Relaxed structures: Zn0.4375Cd0.5625Se/Zn0.1875Cd0.1875Mg0.625S0.125Se0.875 on InP(001)

Each layer is strained to the substrate's lattice, and an alloy is one quasirandom cell.

Bulk Zn0.1875Cd0.1875Mg0.625S0.125Se0.875, strained in its (001) plane (3 Cd, 10 Mg, 2 S, 14 Se and 3 Zn atoms), relaxed in r2SCAN+rVV10:
32
Lattice="8.3226 0 0 0 8.3226 0 0 0 11.7179" pbc="T T T"
Mg 4.161 0 0.684
Zn 8.305 0.012 0.713
Cd 8.316 4.143 0.705
Mg 4.166 4.154 0.678
Se 2.026 0.023 2.117
Se 6.284 8.272 2.107
Se 6.181 4.206 2.238
Se 2.138 4.144 2.262
Mg 2.141 2.028 3.719
Cd 6.197 2.035 3.713
Mg 2.07 6.297 3.668
Mg 6.243 6.282 3.703
Se 0.044 1.96 5.197
S 4.111 2.048 5.188
Se 4.162 6.266 5.172
Se 8.311 6.382 5.191
Mg 4.23 0.063 6.62
Mg 4.165 4.089 6.552
Cd 8.311 4.166 6.627
Zn 8.246 0.025 6.696
Se 2.036 0 7.982
S 6.287 0.079 8.033
Se 2.149 4.153 8.118
Se 6.178 4.091 8.157
Mg 6.252 6.347 9.436
Mg 2.08 2.031 9.512
Zn 6.264 1.988 9.463
Mg 2.081 6.282 9.506
Se 8.256 1.962 10.925
Se 4.242 2.056 10.899
Se 4.182 6.254 10.935
Se 8.312 6.355 10.966

A superlattice of the two layers (19 Cd, 15 Mg, 3 S, 45 Se and 14 Zn atoms), relaxed in r2SCAN:
96
Lattice="8.3226 0 0 0 8.3226 0 0 0 35.382" pbc="T T T"
Zn 0.032 0.016 0.689
Cd 4.114 0.055 0.686
Zn 0.029 4.139 0.736
Cd 4.111 4.105 0.685
Se 6.341 0.008 2.075
Se 6.336 4.157 2.113
Se 1.966 0.096 2.202
Se 1.964 4.055 2.242
Zn 2.005 2.051 3.675
Cd 6.289 2.062 3.708
Cd 2.031 6.255 3.7
Cd 6.296 6.264 3.689
Se 4.025 2.073 5.072
Se 0.116 1.96 5.235
Se 4.166 6.237 5.226
Se 8.319 6.356 5.368
Cd 0.032 4.116 6.734
Zn 0.034 0.035 6.767
Cd 4.107 0.045 6.766
Cd 4.097 4.104 6.758
Se 6.352 0.118 8.176
Se 6.243 4.044 8.276
Se 1.95 8.319 8.308
Se 2.046 4.162 8.409
Zn 2.016 2.054 9.681
Zn 6.313 2.054 9.673
Zn 2.007 6.264 9.699
Cd 6.311 6.269 9.687
Se 4.164 2.051 10.893
Se 4.044 6.245 11.032
Se 0.002 2.072 11.128
Se 0.117 6.24 11.264
Zn 0.033 0.037 12.548
Cd 4.106 4.097 12.544
Cd 4.115 0.039 12.563
Zn 0.03 4.113 12.55
Se 6.348 0.003 13.939
Se 6.344 4.15 13.947
Se 1.963 0.122 14.067
Se 1.954 4.017 14.083
Cd 2.038 6.238 15.504
Cd 6.302 6.244 15.539
Zn 2.024 2.056 15.568
Cd 6.274 2.071 15.562
Se 4.039 2.092 16.984
Se 0.1 1.979 17.096
Se 4.157 6.22 17.061
Se 0.023 6.34 17.189
Mg 4.126 0.012 18.471
Mg 4.11 4.141 18.527
Zn 0.041 0.026 18.59
Cd 0.045 4.129 18.621
Se 6.267 8.304 19.884
Se 2.068 0.015 20.002
Se 6.159 4.198 20.042
Se 2.163 4.155 20.185
Cd 6.186 2.037 21.537
Mg 6.242 6.299 21.479
Mg 2.152 2.025 21.586
Mg 2.09 6.306 21.556
Se 0.034 1.966 23.016
S 4.122 2.058 23.034
Se 4.201 6.279 23.006
Se 8.292 6.39 22.996
Mg 4.24 0.074 24.445
Mg 4.184 4.102 24.377
Cd 8.312 4.179 24.441
Zn 8.245 0.026 24.506
Se 2.041 0.007 25.782
S 6.288 0.075 25.84
Se 2.158 4.162 25.922
Se 6.183 4.101 25.973
Mg 6.251 6.353 27.24
Mg 2.086 2.036 27.309
Zn 6.257 1.985 27.254
Mg 2.092 6.292 27.3
Se 4.243 2.039 28.699
Se 8.256 1.959 28.693
Se 4.187 6.275 28.734
Se 8.317 6.373 28.731
Mg 4.174 0 30.231
Zn 8.306 0.018 30.202
Mg 4.191 4.155 30.152
Cd 8.31 4.152 30.157
Se 2.006 0.024 31.622
Se 6.317 8.265 31.64
Se 2.139 4.146 31.678
Se 6.198 4.223 31.71
Mg 2.029 6.256 33.107
Mg 2.094 2.073 33.159
Cd 6.243 2.063 33.2
Mg 6.315 6.258 33.219
S 4.087 2.074 34.541
Se 4.134 6.249 34.526
Se 0.068 2.093 34.736
Se 0.053 6.23 34.752
